Relaxed surfaces of SrZrO3 (Cmcm)

Miller indices refer to the conventional cell with roughly a = 8.2 Å, b = 8.3 Å, c = 8.3 Å. A slab's termination, or an adsorbate's site, needn't be the most stable one. Unless it was free, the lattice is the bulk crystal's, which may come from another functional.

A (001) slab (24 O, 8 Sr and 8 Zr atoms), relaxed in r2SCAN+rVV10 with the first 15 atoms held:
40
Lattice="5.7969 0 0 -0.068 5.7965 0 0 0 30.1532" pbc="T T F"
O 1.626 4.122 13.497
Zr 2.898 0 13.865
O 1.192 1.206 13.865
Zr -0.034 2.898 13.865
O 4.537 4.591 13.865
O 4.103 1.674 14.233
Sr 5.758 0.038 15.92
Sr 2.795 2.967 15.92
O 0.261 3.144 15.92
O 2.588 5.498 15.92
O 4.103 1.674 17.607
Zr 2.898 0 17.975
O 1.192 1.206 17.975
Zr -0.034 2.898 17.975
O 4.537 4.591 17.975
O 0.237 3.143 7.698
O 2.589 5.523 7.698
Sr 2.699 3.062 7.851
Sr 0.048 5.682 7.875
O 4.031 1.745 9.42
Zr 2.924 0.011 9.713
Zr 5.752 2.873 9.713
O 1.143 1.148 9.761
O 4.594 4.64 9.761
O 1.684 4.065 10.029
O 3.119 0.285 11.808
O 5.481 2.675 11.808
Sr 2.939 2.825 11.823
Sr -0.019 5.748 11.842
O 1.612 4.136 18.396
O 3.193 0.312 20.032
O 5.454 2.6 20.032
Sr -0.02 5.749 20.094
Sr 2.869 2.893 20.186
O 1.425 1.436 21.842
O 1.409 4.337 21.812
O 4.31 4.354 21.842
Zr 2.954 0.039 21.983
Zr 5.725 2.842 21.983
O 4.312 1.468 22.51

A (101) slab (48 O, 16 Sr and 16 Zr atoms), relaxed in r2SCAN+rVV10 with the first 32 atoms held:
80
Lattice="8.246 0 0 0 11.5753 0 0 0 26.4562" pbc="T T F"
O 4.123 1.676 11.538
O 0 7.463 11.538
Zr 2.061 1.435 11.781
Zr 6.184 1.435 11.781
Sr 4.069 4.328 11.781
Sr 8.148 4.328 11.781
Zr 2.061 7.222 11.781
Zr 6.184 7.222 11.781
Sr 0.054 10.116 11.781
Sr 4.221 10.116 11.781
O 0 1.194 12.024
O 4.123 6.981 12.024
O 6.221 3.163 12.956
O 1.741 5.526 12.969
O 6.148 8.951 12.956
O 2.382 11.314 12.969
O 5.864 0.262 13.487
O 2.098 2.624 13.5
O 6.505 6.049 13.487
O 2.025 8.412 13.5
O 4.123 4.594 14.432
O 0 10.382 14.432
Sr 4.025 1.459 14.675
Sr 8.192 1.459 14.675
Zr 2.061 4.353 14.675
Zr 6.184 4.353 14.675
Sr 0.098 7.247 14.675
Sr 4.177 7.247 14.675
Zr 2.061 10.141 14.675
Zr 6.184 10.141 14.675
O 0 4.112 14.918
O 4.123 9.9 14.918
O 6.248 0.381 7.943
O 2.07 2.495 7.942
O 6.121 6.169 7.943
O 2.053 8.283 7.942
Sr 0.035 1.422 8.82
O 0.024 4.49 8.827
Sr 4.088 7.209 8.82
O 4.099 10.277 8.827
Sr 4.136 1.437 8.875
Sr 8.233 7.225 8.875
Zr 2.042 4.125 8.976
O 4.145 4.195 9.006
Zr 6.192 4.53 8.958
Zr 2.081 9.912 8.976
O 8.224 9.982 9.006
Zr 6.177 10.318 8.958
O 1.975 0.306 10.009
O 6.43 2.576 10.023
O 2.148 6.094 10.009
O 5.939 8.364 10.023
O 1.856 3.236 10.729
O 6.173 5.419 10.723
O 2.267 9.024 10.729
O 6.196 11.206 10.723
O 2.05 0.369 15.733
O 5.979 2.551 15.727
O 2.073 6.157 15.733
O 6.39 8.339 15.727
O 2.307 3.212 16.433
O 6.098 5.482 16.448
O 1.816 8.999 16.433
O 6.271 11.269 16.448
Zr 2.069 1.257 17.499
O 0.022 1.593 17.45
Zr 6.165 1.663 17.48
Zr 2.054 7.045 17.499
O 4.101 7.381 17.45
Zr 6.204 7.451 17.48
O 4.147 1.298 17.63
Sr 0.013 4.35 17.581
Sr 4.158 4.366 17.636
O 8.222 7.085 17.63
Sr 4.11 10.138 17.581
Sr 8.211 10.154 17.636
O 6.193 3.293 18.514
O 2.125 5.407 18.513
O 6.176 9.08 18.514
O 1.998 11.194 18.513

A (100) slab (36 O, 12 Sr and 12 Zr atoms), relaxed in r2SCAN+rVV10 with the first 20 atoms held:
60
Lattice="8.2199 0 0 0 8.246 0 0 0 25.97" pbc="T T F"
O 2.055 2.025 11.775
O 0 4.123 11.815
O 4.11 4.123 11.815
O 6.165 6.221 11.775
Zr 0 2.061 12.158
Zr 4.11 2.061 12.158
Zr 0 6.184 12.158
Zr 4.11 6.184 12.158
O 0 0 12.5
O 4.11 0 12.5
O 6.165 2.098 12.54
O 2.055 6.148 12.54
Sr 2.055 0.054 14.195
O 0.368 2.382 14.195
O 3.742 2.382 14.195
Sr 6.165 4.025 14.195
Sr 2.055 4.221 14.195
O 4.478 5.864 14.195
O 7.852 5.864 14.195
Sr 6.165 8.192 14.195
O 6.165 2.163 7.729
O 2.055 6.083 7.729
O 0 0 8.022
O 4.11 0 8.022
Zr 4.173 2.055 8.162
Zr 8.157 2.055 8.162
Zr 0.063 6.191 8.162
Zr 4.047 6.191 8.162
O 2.055 2.095 8.342
O 6.165 6.151 8.342
O 0 4.123 8.452
O 4.11 4.123 8.452
Sr 2.055 0.118 9.928
Sr 6.165 8.128 9.928
Sr 2.055 4.135 10.035
Sr 6.165 4.111 10.035
O 4.491 1.794 10.1
O 7.839 1.794 10.1
O 0.381 6.452 10.1
O 3.729 6.452 10.1
O 0 0 15.926
O 4.11 0 15.926
O 6.165 2.129 15.902
O 2.055 6.117 15.902
Zr 0.024 2.051 16.275
Zr 4.085 2.051 16.275
Zr 4.134 6.195 16.275
Zr 8.195 6.195 16.275
O 0 4.123 16.553
O 4.11 4.123 16.553
O 2.055 2.031 16.668
O 6.165 6.215 16.668
Sr 6.165 3.792 18.042
Sr 2.055 4.454 18.042
Sr 6.165 0.033 18.148
Sr 2.055 8.213 18.148
O 4.53 1.827 18.262
O 7.8 1.827 18.262
O 0.42 6.419 18.262
O 3.69 6.419 18.262

A (010) slab (36 O, 12 Sr and 12 Zr atoms), relaxed in r2SCAN+rVV10 with the first 20 atoms held:
60
Lattice="8.1499 0 0 0 8.2199 0 0 0 26.1261" pbc="T T F"
O 4.075 4.478 11.823
O 4.075 7.852 11.823
Zr 2.037 0 12.143
Zr 6.112 0 12.143
O 2.42 2.055 12.107
O 5.73 2.055 12.107
Zr 2.037 4.11 12.143
Zr 6.112 4.11 12.143
O 1.655 6.165 12.18
O 6.495 6.165 12.18
O 0 0.368 12.464
O 0 3.742 12.464
Sr 0 6.165 14.107
O 2.38 0 14.205
O 5.77 0 14.205
O 2.38 4.11 14.205
O 5.77 4.11 14.205
Sr 4.075 6.165 14.151
Sr 0 2.055 14.303
Sr 4.075 2.055 14.259
O 0 4.15 7.587
O 0 8.18 7.587
Zr 1.959 0.007 8.126
Zr 6.191 0.007 8.126
Zr 1.959 4.103 8.126
Zr 6.191 4.103 8.126
O 4.075 0.038 8.246
O 4.075 4.072 8.246
O 2.004 2.055 8.306
O 6.146 2.055 8.306
O 2.068 6.165 8.286
O 6.081 6.165 8.286
Sr 4.075 6.165 9.865
Sr 4.075 2.055 9.957
Sr 0 6.165 10.039
O 1.627 0.001 10.087
O 6.523 0.001 10.087
Sr 0 2.055 10.147
O 1.627 4.109 10.087
O 6.523 4.109 10.087
O 0 4.548 16.046
O 0 7.782 16.046
O 1.594 2.055 16.25
O 6.556 2.055 16.25
Zr 2.042 0 16.309
Zr 6.108 0 16.309
Zr 2.042 4.11 16.309
Zr 6.108 4.11 16.309
O 2.487 6.165 16.301
O 5.662 6.165 16.301
O 4.075 0.453 16.519
O 4.075 3.656 16.519
Sr 0 6.165 18.098
Sr 4.075 6.165 18.129
Sr 0 2.055 18.204
Sr 4.075 2.055 18.26
O 1.859 4.121 18.343
O 6.291 4.121 18.343
O 1.859 8.209 18.343
O 6.291 8.209 18.343

A (110) slab (24 O, 8 Sr and 8 Zr atoms), relaxed in r2SCAN+rVV10 with the first 16 atoms held:
40
Lattice="5.7969 0 0 0 8.2199 0 0 0 26.5243" pbc="T T F"
O 5.468 6.165 11.558
Sr 2.934 6.165 11.735
Zr 5.763 0 11.804
Zr 5.763 4.11 11.804
Sr 2.795 2.055 11.873
O 0.261 2.055 12.05
O 1.626 4.478 13.028
O 1.626 7.852 13.028
O 4.537 0 13.497
O 4.537 4.11 13.497
O 2.588 2.055 14.404
Zr 2.83 0 14.702
Sr 5.69 2.055 14.74
Zr 2.83 4.11 14.702
Sr 5.767 6.165 14.664
O 3.073 6.165 15
O 4.74 4.129 7.999
O 4.74 8.201 7.999
O 2.562 2.055 8.565
Sr 0.069 2.055 8.839
Zr 3.065 0.05 8.934
Zr 3.065 4.06 8.934
Sr 0.078 6.165 8.91
O 2.725 6.165 8.944
O 1.144 0.041 10.095
O 1.144 4.069 10.095
O 3.978 0.267 10.682
O 3.978 3.843 10.682
O 1.005 4.115 15.799
O 1.005 8.215 15.799
O 3.984 0.245 16.42
O 3.984 3.865 16.42
Zr 0.111 0.008 17.566
Zr 0.111 4.102 17.566
Sr 2.929 6.165 17.558
O 5.423 6.165 17.652
Sr 2.941 2.055 17.845
O 5.575 2.055 17.9
O 1.787 4.174 18.508
O 1.787 8.156 18.508

A (001) slab (36 O, 12 Sr and 12 Zr atoms), relaxed in r2SCAN+rVV10 with the first 25 atoms held:
60
Lattice="5.7969 0 0 -0.068 5.7965 0 0 0 38.3731" pbc="T T F"
O 4.103 1.674 14.233
Sr 5.758 0.038 15.92
Sr 2.795 2.967 15.92
O 0.261 3.144 15.92
O 2.588 5.498 15.92
O 4.103 1.674 17.607
Zr 2.898 0 17.975
O 1.192 1.206 17.975
Zr -0.034 2.898 17.975
O 4.537 4.591 17.975
O 1.626 4.122 18.343
O 3.141 0.298 20.03
O 5.468 2.652 20.03
Sr 2.934 2.829 20.03
Sr -0.029 5.758 20.03
O 1.626 4.122 21.717
Zr 2.898 0 22.085
O 1.192 1.206 22.085
Zr -0.034 2.898 22.085
O 4.537 4.591 22.085
O 4.103 1.674 22.453
Sr 5.758 0.038 24.14
Sr 2.795 2.967 24.14
O 0.261 3.144 24.14
O 2.588 5.498 24.14
O 0.236 3.142 7.697
O 2.59 5.523 7.697
Sr 2.7 3.061 7.851
Sr 0.046 5.684 7.876
O 4.033 1.744 9.417
Zr 2.923 0.011 9.711
Zr 5.752 2.874 9.711
O 1.143 1.147 9.76
O 4.595 4.64 9.76
O 1.686 4.063 10.027
O 3.119 0.285 11.806
O 5.48 2.674 11.806
Sr 2.939 2.825 11.823
Sr -0.02 5.749 11.844
O 1.623 4.125 13.496
O 1.191 1.207 13.87
Zr -0.033 2.897 13.863
O 4.536 4.591 13.87
Zr 2.832 5.796 13.863
O 4.142 1.636 25.763
Zr 2.898 0.014 26.179
O 1.218 1.234 26.178
Zr 5.749 2.899 26.179
O 4.509 4.564 26.178
O 1.587 4.161 26.614
O 3.203 0.332 28.237
O 5.435 2.59 28.237
Sr -0.021 5.75 28.296
Sr 2.853 2.909 28.394
O 1.419 1.442 30.042
O 1.402 4.343 30.011
O 4.303 4.36 30.042
Zr 2.952 0.049 30.185
Zr 5.715 2.845 30.185
O 4.305 1.475 30.729

A (100) slab (60 O, 20 Sr and 20 Zr atoms), relaxed in r2SCAN+rVV10 with the first 40 atoms held:
100
Lattice="8.2199 0 0 0 8.246 0 0 0 34.1199" pbc="T T F"
Sr 2.055 0.054 14.195
O 0.368 2.382 14.195
O 3.742 2.382 14.195
Sr 6.165 4.025 14.195
Sr 2.055 4.221 14.195
O 4.478 5.864 14.195
O 7.852 5.864 14.195
Sr 6.165 8.192 14.195
O 6.165 2.098 15.85
O 2.055 6.148 15.85
O 0 0 15.89
O 4.11 0 15.89
Zr 0 2.061 16.233
Zr 4.11 2.061 16.233
Zr 0 6.184 16.233
Zr 4.11 6.184 16.233
O 2.055 2.025 16.615
O 0 4.123 16.575
O 4.11 4.123 16.575
O 6.165 6.221 16.615
Sr 2.055 0.098 18.27
O 4.478 1.741 18.27
O 7.852 1.741 18.27
Sr 6.165 4.069 18.27
Sr 2.055 4.177 18.27
O 0.368 6.505 18.27
O 3.742 6.505 18.27
Sr 6.165 8.148 18.27
O 2.055 2.025 19.925
O 6.165 6.221 19.925
O 0 4.123 19.965
O 4.11 4.123 19.965
Zr 0 2.061 20.307
Zr 4.11 2.061 20.307
Zr 0 6.184 20.307
Zr 4.11 6.184 20.307
O 0 0 20.65
O 4.11 0 20.65
O 6.165 2.098 20.69
O 2.055 6.148 20.69
O 6.165 2.155 7.721
O 2.055 6.091 7.721
O 0 0 8.081
O 4.11 0 8.081
Zr 4.177 2.058 8.18
Zr 8.153 2.058 8.18
Zr 0.067 6.188 8.18
Zr 4.043 6.188 8.18
O 2.055 2.094 8.355
O 6.165 6.152 8.355
O 0 4.123 8.462
O 4.11 4.123 8.462
Sr 2.055 0.105 9.934
Sr 6.165 8.141 9.934
Sr 2.055 4.129 10.045
Sr 6.165 4.117 10.045
O 4.518 1.832 10.117
O 7.812 1.832 10.117
O 0.408 6.414 10.117
O 3.702 6.414 10.117
O 2.055 1.99 11.731
O 6.165 6.256 11.731
O 0 4.123 11.87
O 4.11 4.123 11.87
Zr 0.001 2.061 12.177
Zr 4.109 2.061 12.177
Zr 4.111 6.184 12.177
Zr 8.219 6.184 12.177
O 0 0 12.5
O 4.11 0 12.5
O 6.165 2.078 12.572
O 2.055 6.168 12.572
Sr 2.055 0.047 22.309
O 0.384 2.356 22.34
O 3.726 2.356 22.34
Sr 6.165 4.028 22.326
Sr 2.055 4.218 22.326
O 4.494 5.89 22.34
O 7.836 5.89 22.34
Sr 6.165 8.199 22.309
O 6.165 2.135 24.034
O 2.055 6.111 24.034
O 0 0 24.075
O 4.11 0 24.075
Zr 0.025 2.049 24.421
Zr 4.084 2.049 24.421
Zr 4.135 6.197 24.421
Zr 8.194 6.197 24.421
O 0 4.123 24.677
O 4.11 4.123 24.677
O 2.055 2.04 24.829
O 6.165 6.206 24.829
Sr 6.165 3.8 26.177
Sr 2.055 4.446 26.177
Sr 6.165 0.036 26.29
Sr 2.055 8.21 26.29
O 4.535 1.832 26.405
O 7.795 1.832 26.405
O 0.425 6.414 26.405
O 3.685 6.414 26.405

A (113) slab (60 O, 20 Sr and 20 Zr atoms), relaxed in r2SCAN+rVV10 with the first 34 atoms held:
100
Lattice="5.7969 0 0 0.2039 19.2344 0 0 0 27.9062" pbc="T T F"
Zr 5.831 4.377 12.051
Zr 3.034 13.994 12.051
O 1.328 12.904 12.567
Sr 0.107 7.91 12.654
Sr 2.999 17.43 12.7
O 4.605 2.846 12.775
O 3.209 7.606 12.798
O 0.465 17.27 12.776
O 1.694 3.428 12.907
O 4.239 12.637 13.1
Zr 2.898 1.756 13.29
Zr 5.899 11.374 13.29
O 1.762 10.11 13.48
O 4.103 0.085 13.672
O 1.192 0.666 13.805
O 5.536 5.478 13.804
O 2.792 15.142 13.782
Sr 3.002 5.317 13.88
Sr 5.894 14.838 13.925
O 4.673 9.843 14.013
Zr 2.966 8.753 14.528
Zr 5.967 18.371 14.528
O 1.26 7.663 15.044
Sr 0.039 2.669 15.132
Sr 2.931 12.189 15.177
O 3.141 2.365 15.275
O 0.397 12.029 15.253
O 4.741 16.84 15.252
O 1.83 17.421 15.385
O 4.171 7.397 15.577
Zr 5.831 6.133 15.767
Zr 3.034 15.75 15.767
O 1.694 4.869 15.957
O 4.239 14.079 16.15
O 3.104 13.675 7.512
O 5.481 4.115 7.672
Sr 2.854 8.364 7.846
O 0.439 8.374 7.877
O 3.311 17.954 7.898
Sr 5.784 18.06 7.878
O 1.962 1.644 8.475
Zr 0.162 2.48 8.482
O 4.07 10.414 8.53
Zr 2.927 12.075 8.477
O 1.099 11.39 8.827
Sr 3.16 15.69 8.799
O 4.723 0.964 8.913
Sr 0.092 6.124 8.934
O 2.705 6.26 8.899
O 5.674 15.917 8.893
Zr 5.865 9.594 9.389
Zr 3.063 19.205 9.427
O 1.332 18.219 10.056
O 0.341 3.188 10.329
Sr 2.903 3.432 10.259
O 4.624 8.146 10.28
O 1.774 8.685 10.314
O 3.333 12.778 10.309
Sr 5.92 13.147 10.349
O 4.329 17.914 10.593
Zr 2.96 6.953 10.758
Zr 5.953 16.582 10.766
O 1.847 15.305 10.96
O 4.181 5.3 11.205
O 2.792 1.16 11.27
O 1.238 5.908 11.35
O 5.601 10.712 11.309
Sr 5.632 0.732 11.497
Sr 3.121 10.404 11.458
O 4.743 15.071 11.577
Sr 2.818 0.149 16.31
O 5.366 0.248 16.297
Sr 5.793 9.65 16.32
O 2.601 9.887 16.293
O 1.368 14.651 16.317
O 4.604 4.679 16.566
Zr 2.913 3.527 17.184
Zr 5.875 13.139 17.182
O 1.312 2.207 17.495
Sr 2.902 6.889 17.641
Sr 5.954 16.561 17.585
O 0.402 6.903 17.702
O 4.585 11.565 17.653
O 3.356 16.468 17.722
O 1.817 12.168 17.99
Zr 5.704 0.844 18.145
O 4.344 2.317 18.194
Zr 2.926 10.476 18.151
O 1.695 18.712 18.438
O 4.311 8.897 18.473
O 5.531 14.386 18.645
O 2.492 4.734 18.654
Sr 5.838 4.545 18.906
Sr 3.086 14.236 18.916
O 1.657 9.17 19.099
O 4.849 18.571 19.083
Zr 5.831 7.985 19.341
Zr 3.099 17.62 19.336
O 5.461 6.439 20.338
O 2.662 16.116 20.363

A (131) slab (60 O, 20 Sr and 20 Zr atoms), relaxed in r2SCAN+rVV10 with the first 38 atoms held:
100
Lattice="10.0584 0 0 3.4158 11.0598 0 0 0 28.7276" pbc="T T F"
O 4.091 10.578 12.115
Sr 6.768 2.492 12.427
O 7.443 5.564 12.412
O 1.869 2.169 12.599
Sr 8.414 8.041 12.565
O 9.429 10.504 12.62
O 2.121 5.129 12.694
O 3.547 7.709 12.666
Zr 3.378 3.513 13.137
Zr 5.086 9.043 13.137
O 4.636 1.897 13.579
O 6.626 10.376 13.607
O 4.888 4.856 13.674
O 10.802 7.581 13.653
Sr 11.817 10.044 13.708
Sr 10.047 4.534 13.846
O 9.372 1.461 13.862
O 6.081 7.508 14.158
Zr 5.029 0 14.378
Zr 6.737 5.53 14.378
O 7.393 3.552 14.598
Sr 3.427 6.526 14.91
O 4.103 9.599 14.894
Sr 1.657 1.016 15.048
O 6.848 0.683 15.149
O 2.672 3.479 15.103
O 8.587 6.204 15.082
O 8.838 9.163 15.177
Zr 8.388 2.017 15.619
Zr 10.096 7.547 15.619
O 4.045 0.556 16.136
O 9.927 3.351 16.09
O 11.354 5.931 16.062
Sr 5.06 3.019 16.191
O 11.605 8.89 16.157
O 6.031 5.496 16.344
Sr 6.706 8.568 16.329
O 9.383 0.482 16.641
O 0.46 1.214 7.24
Zr 1.971 1.145 8.317
O 3.361 2.668 8.41
Sr 8.751 1.893 8.744
O 11.344 10.592 8.906
O 9.666 4.648 9.045
Sr 10.118 7.238 9.037
O 6.004 10.42 8.99
O 4.963 7.69 9.233
O 7.645 6.671 9.537
Zr 6.695 8.479 9.49
Zr 5.004 2.867 9.564
O 6.827 3.67 9.812
Sr 3.326 9.385 9.818
O 8.723 9.193 9.915
O 0.94 1.598 9.963
O 2.319 6.519 10.054
Sr 1.607 4.134 10.244
O 5.376 1.145 10.304
Zr 8.397 5.018 10.522
Zr 10.197 10.488 10.508
O 4.12 3.694 11.093
O 8.219 0.917 11.227
Sr 4.968 6.171 11.18
O 11.391 8.976 11.216
O 9.861 6.357 11.293
Sr 3.278 0.324 11.437
O 6.266 8.651 11.439
O 9.377 3.452 11.639
Zr 10.04 1.492 11.923
Zr 11.745 7.038 11.882
Zr 1.717 3.996 16.872
Zr 3.433 9.574 16.854
O 4.133 7.598 17.087
O 7.277 2.656 17.289
Sr 8.392 4.956 17.326
O 3.531 4.69 17.55
O 5.325 10.199 17.455
Sr 10.26 10.645 17.499
O 9.353 7.508 17.631
O 2.047 2.181 17.781
Zr 5.037 5.972 18.233
Zr 3.296 0.529 18.317
Sr 11.953 7.158 18.454
O 10.857 4.867 18.597
O 4.807 1.904 18.806
O 6.635 7.37 18.762
O 12.806 9.545 18.77
O 8.13 9.921 18.753
Sr 9.978 1.162 19.063
Zr 6.76 2.553 19.213
Zr 8.405 8.024 19.248
O 5.835 4.458 19.313
O 7.556 0.828 19.494
O 8.598 3.519 19.743
O 3.842 6.566 19.705
Sr 4.81 8.981 19.775
O 2.159 0.265 19.89
Sr 3.336 3.766 19.9
Zr 9.989 4.798 20.375
O 9.505 6.826 20.442
O 1.363 4.002 21.272

A (115) slab (84 O, 28 Sr and 28 Zr atoms), relaxed in r2SCAN+rVV10 with the first 49 atoms held:
140
Lattice="5.7969 0 0 0.3398 30.1256 0 0 0 26.2448" pbc="T T F"
O 4.307 16.14 11.068
O 1.396 16.691 11.295
O 4.605 1.16 11.428
O 0.397 8.689 11.428
Sr 2.931 8.859 11.38
O 3.413 23.702 11.442
Sr 0.31 24.025 11.351
Zr 2.898 0 11.757
Zr 0.17 15.063 11.757
O 2.724 6.424 12.071
Sr 3.206 21.266 12.133
O 5.74 21.437 12.085
O 1.531 28.966 12.085
Sr 5.826 6.101 12.162
O 4.741 13.434 12.218
O 1.83 13.986 12.445
Zr 3.034 12.275 12.547
O 1.966 26.059 12.527
Zr 6.103 27.337 12.547
O 4.239 10.563 12.65
O 4.443 28.615 12.568
O 1.328 11.115 12.876
Sr 0.242 18.448 12.932
O 0.329 3.112 13.01
Sr 2.863 3.283 12.962
O 3.345 18.125 13.024
O 4.877 25.709 13.009
Zr 5.899 9.486 13.338
Zr 3.17 24.549 13.338
Sr 5.758 0.524 13.744
O 2.656 0.848 13.652
Sr 3.138 15.69 13.715
O 5.672 15.86 13.666
O 1.463 23.389 13.667
O 4.673 7.858 13.8
O 1.762 8.409 14.026
Zr 2.966 6.698 14.129
O 1.898 20.483 14.109
Zr 6.035 21.761 14.129
O 4.375 23.039 14.149
O 4.171 4.987 14.231
O 1.26 5.538 14.458
Sr 0.174 12.872 14.514
Sr 3.134 27.832 14.543
O 3.277 12.548 14.606
O 4.809 20.132 14.591
O 0.601 27.661 14.592
Zr 5.831 3.91 14.92
Zr 3.102 18.973 14.92
O 2.827 0.438 7.285
O 5.285 15.453 7.605
O 4.761 27.439 7.611
O 2.001 12.785 7.671
Zr 3.308 28.802 7.907
Zr 0.235 13.736 7.973
O 3.256 4.647 8.33
O 0.569 19.726 8.313
Sr 2.995 19.804 8.427
Sr 5.711 4.886 8.464
O 4.623 12.524 8.545
O 1.631 27.898 8.466
Zr 2.941 11.258 8.724
Zr 6.057 26.318 8.696
Sr 3.042 2.273 8.833
O 5.56 2.442 8.967
Sr 0.212 17.361 9.02
O 2.824 17.423 8.963
O 1.379 9.997 9.051
O 1.439 6.95 9.228
O 4.691 24.871 9.228
O 1.822 25.069 9.221
O 4.31 9.81 9.341
O 4.28 21.777 9.345
Sr 3.163 14.83 9.377
Zr 5.881 8.429 9.483
Zr 3.173 23.48 9.485
O 4.53 6.92 9.845
O 0.673 14.24 9.84
O 1.539 22.299 9.818
O 3.706 29.24 9.83
Sr 0.414 29.777 9.835
Zr 2.896 5.6 10.02
Zr 6.017 20.689 10.004
O 2.685 11.988 10.503
Sr 3.224 26.795 10.542
O 5.767 27.054 10.504
O 1.27 4.416 10.563
O 4.722 19.109 10.58
Sr 5.859 11.678 10.658
O 1.875 19.575 10.808
O 1.697 1.419 10.871
Zr 5.809 2.801 10.938
O 4.24 4.179 10.953
Zr 3.083 17.853 10.958
O 1.375 17.792 15.179
O 4.677 2.179 15.301
Sr 2.964 10.184 15.267
O 5.527 10.31 15.251
Sr 6.008 25.128 15.255
O 2.832 25.375 15.25
O 1.739 2.857 15.587
Zr 2.907 1.173 15.721
Zr 5.95 16.227 15.711
O 4.227 17.369 15.663
O 1.788 14.838 15.78
O 4.44 29.501 15.89
Sr 5.872 7.074 16.105
O 4.771 14.51 16.131
Sr 3.143 22.064 16.135
O 1.597 30.018 16.072
O 3.313 6.984 16.193
O 0.651 22.141 16.164
Zr 3.105 13.383 16.655
Zr 6.113 28.426 16.665
O 5.494 4.61 16.805
O 2.8 19.698 16.801
O 1.464 12.029 16.86
O 4.815 26.777 16.926
Sr 0.292 19.495 16.995
Sr 3.044 4.487 17.082
O 1.621 9.111 17.227
Zr 5.855 10.54 17.183
O 4.52 23.972 17.235
Zr 3.157 25.608 17.187
O 2.054 27.314 17.278
Sr 5.744 1.641 17.485
O 4.51 11.992 17.478
Sr 2.894 16.688 17.566
O 3.188 1.537 17.719
O 0.415 16.599 17.713
O 4.764 8.904 17.844
Zr 3.027 7.885 17.939
Zr 0.262 22.939 17.943
O 1.861 24.189 17.922
Sr 0.293 14.111 18.187
Sr 3.35 29.286 18.217
O 2.775 14.387 18.333
O 5.804 29.427 18.343
O 5.714 21.25 18.688
O 2.587 6.251 18.751

A (114) slab (72 O, 24 Sr and 24 Zr atoms), relaxed in r2SCAN+rVV10 with the first 48 atoms held:
120
Lattice="5.7969 0 0 0.2719 24.6 0 0 0 27.4368" pbc="T T F"
Sr 5.758 0.651 11.599
Zr 2.966 6.837 11.586
Sr 0.174 13.023 11.574
Zr 3.102 19.137 11.586
O 3.277 12.706 11.686
O 4.171 5.135 11.799
O 1.26 5.7 11.989
O 1.396 18 11.989
Sr 3.07 10.32 12.532
O 5.604 10.487 12.473
O 4.307 17.682 12.493
Zr 5.831 4.105 12.555
O 1.83 15.128 12.617
Zr 5.967 16.405 12.555
O 0.533 22.323 12.637
Sr 3.067 22.49 12.578
O 4.605 2.51 13.12
O 4.741 14.81 13.12
O 1.694 3.075 13.311
O 2.86 20.104 13.424
Zr 2.898 1.373 13.523
Sr 0.107 7.559 13.511
Zr 3.034 13.673 13.523
Sr 5.962 19.787 13.536
O 3.209 7.242 13.623
O 4.375 24.272 13.736
O 1.192 0.237 13.926
O 1.328 12.537 13.926
O 5.536 5.024 14.409
O 4.239 12.218 14.43
Sr 3.002 4.857 14.469
Zr 5.899 10.942 14.492
Sr 2.999 17.027 14.515
Zr 6.035 23.242 14.492
O 1.762 9.665 14.554
O 0.465 16.86 14.574
O 4.673 9.346 15.057
O 4.809 21.646 15.057
O 1.898 22.211 15.248
Sr 0.039 2.096 15.447
O 2.792 14.641 15.361
Zr 2.966 8.21 15.46
Sr 5.894 14.324 15.473
Zr 3.102 20.51 15.46
O 3.141 1.779 15.56
O 4.307 18.809 15.673
O 1.26 7.074 15.863
O 1.396 19.374 15.863
O 0.424 16.66 7.935
O 3.355 23.433 7.867
Sr 5.85 23.555 7.892
O 5.489 4.31 8.175
O 1.957 1.76 8.7
O 5.786 21.246 8.656
Zr 0.155 2.594 8.786
O 0.403 8.555 8.827
Zr 5.939 15.016 8.803
Sr 3.284 21.188 8.822
Sr 2.847 8.659 8.923
O 4.364 13.76 9.018
O 4.72 1.028 9.054
Zr 2.86 0.003 9.484
Sr 5.907 18.49 9.543
Sr 0.099 6.22 9.62
O 2.706 6.405 9.629
O 1.696 14.043 9.551
O 3.379 18.326 9.744
O 4.132 10.682 9.788
Zr 3.02 12.367 9.755
O 1.387 23.566 10.004
O 1.352 11.257 10.064
Zr 5.882 9.599 10.468
O 5.576 15.926 10.536
O 4.376 23.146 10.459
Sr 3.069 15.969 10.58
Zr 0.245 21.836 10.627
O 0.327 3.081 10.712
Sr 2.89 3.397 10.672
O 1.98 20.722 10.775
O 4.609 8.084 11.187
O 1.751 8.586 11.336
O 4.832 20.303 11.254
O 2.739 0.989 11.438
O 4.168 6.846 16.435
Sr 3.102 24.062 16.352
O 5.657 24.171 16.369
O 1.621 4.096 16.508
Zr 5.846 5.477 16.475
O 0.43 11.351 16.52
Sr 2.972 11.632 16.459
Zr 5.95 17.767 16.596
O 4.595 3.875 16.941
O 4.658 16.156 16.887
Sr 5.792 8.726 17.339
O 2.505 9.214 17.327
Zr 3.018 15.012 17.295
O 1.904 16.717 17.324
Sr 6.025 21.125 17.339
Zr 2.944 2.755 17.547
O 3.425 21.019 17.483
O 1.508 13.622 17.64
O 4.376 13.433 17.663
O 1.3 1.44 17.821
O 5.608 18.856 18.186
Zr 0.138 12.223 18.269
Zr 5.987 24.57 18.269
O 0.301 5.936 18.411
Sr 3.169 18.682 18.447
O 1.779 23.193 18.414
O 4.361 1.439 18.453
Sr 2.814 6.152 18.536
O 4.566 10.658 18.603
Sr 0.131 3.548 19.083
O 4.926 22.983 19.059
O 2.586 3.812 19.172
Zr 2.891 9.789 19.219
Zr 3.177 22.008 19.2
O 1.434 11.158 19.415
O 3.024 8.071 19.959
O 2.748 20.412 20.084
